Relaxed structures: P-6m2 TaN(11-20) on Cm ScAl3N4(010) [wurtzite (11-20)]

4 cells of TaN(11-20) on 1 of ScAl3N4(010), with [0001] along [001]; the film is strained by −0.4% and −2.9% in the plane and +0.8% along its normal. The learned potential PET-MAD placed the film on the substrate, for up to three pairs of terminations. DFT then relaxed up to 6 Å on each side of the interface, with the rest of the substrate held and the rest of the film rigid, and the same atoms of each slab alone.

The strained slab of P-6m2 TaN(11-20) alone (32 N and 32 Ta atoms), relaxed in r2SCAN+rVV10:
64
Lattice="5.592 0 0 0.0003 10.1111 0 0 0 24" pbc="T T F"
Ta 0.28 2.569 6.89
Ta 3.076 2.569 6.89
Ta 0.281 7.625 6.89
Ta 3.076 7.625 6.89
N 1.678 1.082 6.961
N 4.474 1.082 6.96
N 1.678 6.137 6.961
N 4.474 6.137 6.961
Ta 0.28 0.149 8.274
Ta 3.076 0.149 8.274
N 1.678 3.524 8.284
N 4.474 3.524 8.284
Ta 0.28 5.205 8.274
Ta 3.076 5.205 8.274
N 1.678 8.58 8.284
N 4.474 8.58 8.284
N 1.678 0.965 9.78
N 4.474 0.965 9.78
Ta 0.28 2.665 9.776
Ta 3.076 2.665 9.776
N 1.678 6.021 9.78
N 4.474 6.021 9.78
Ta 0.281 7.721 9.776
Ta 3.077 7.721 9.776
Ta 0.28 0.131 11.25
Ta 3.076 0.131 11.25
Ta 0.28 5.187 11.25
Ta 3.076 5.187 11.25
N 1.678 3.502 11.258
N 4.474 3.502 11.258
N 1.679 8.558 11.258
N 4.474 8.558 11.258
N 1.677 0.979 12.732
N 4.473 0.979 12.732
Ta 0.281 2.657 12.738
Ta 3.077 2.657 12.738
N 1.677 6.034 12.732
N 4.473 6.034 12.732
Ta 0.281 7.712 12.738
Ta 3.077 7.712 12.738
Ta 0.282 0.127 14.204
Ta 3.078 0.127 14.204
N 1.678 3.494 14.188
N 4.474 3.494 14.188
Ta 0.282 5.182 14.204
Ta 3.078 5.182 14.204
N 1.678 8.549 14.188
N 4.474 8.549 14.188
N 1.678 0.969 15.706
N 4.474 0.969 15.706
Ta 0.283 2.669 15.713
Ta 3.079 2.669 15.713
N 1.678 6.025 15.706
N 4.474 6.025 15.706
Ta 0.283 7.724 15.713
Ta 3.079 7.724 15.713
N 1.681 3.571 17.019
N 4.477 3.571 17.019
N 1.681 8.626 17.019
N 4.477 8.626 17.019
Ta 0.283 0.013 17.083
Ta 3.079 0.013 17.083
Ta 0.283 5.068 17.083
Ta 3.079 5.068 17.083
